Relaxed surfaces of RuP2 (Pnnm)

Miller indices refer to the conventional cell with roughly a = 5.1 Å, b = 5.9 Å, c = 2.9 Å. A slab's termination, or an adsorbate's site, needn't be the most stable one. Unless it was free, the lattice is the bulk crystal's, which may come from another functional.

A (101) slab (12 P and 6 Ru atoms), relaxed in RPBE:
18
Lattice="5.9276 0 0 0 5.9482 0 0 0 20.3219" pbc="T T F"
P 3.835 3.754 7.341
P 0.872 5.169 7.341
Ru 1.657 3.038 7.695
Ru 4.621 5.884 7.695
P 2.391 0.766 7.918
P 5.354 2.208 7.918
P 2.332 3.739 9.758
P 5.296 5.183 9.758
Ru 3.058 0 10.161
Ru 0.095 2.974 10.161
P 0.821 0.765 10.564
P 3.785 2.209 10.564
P 0.762 3.74 12.404
P 3.726 5.182 12.404
Ru 1.496 0.064 12.627
Ru 4.46 2.91 12.627
P 5.245 0.78 12.981
P 2.281 2.194 12.981

A (101) slab with H added as an adsorbate (1 H, 12 P and 6 Ru atoms), relaxed in RPBE with the first 10 atoms held:
19
Lattice="5.9276 0 0 0 5.9482 0 0 0 20.3219" pbc="T T F"
P 3.835 3.754 6.091
P 0.872 5.169 6.091
Ru 1.657 3.038 6.445
Ru 4.621 5.884 6.445
P 2.391 0.766 6.668
P 5.354 2.208 6.668
P 2.332 3.739 8.508
P 5.296 5.183 8.508
Ru 3.058 0 8.911
Ru 0.095 2.974 8.911
P 0.825 0.764 9.319
P 3.786 2.219 9.332
P 0.74 3.728 11.146
P 3.695 5.176 11.108
Ru 1.482 0.053 11.359
Ru 4.405 2.946 11.375
P 2.247 2.202 11.752
P 5.17 0.732 11.953
H 5.009 0.407 13.341
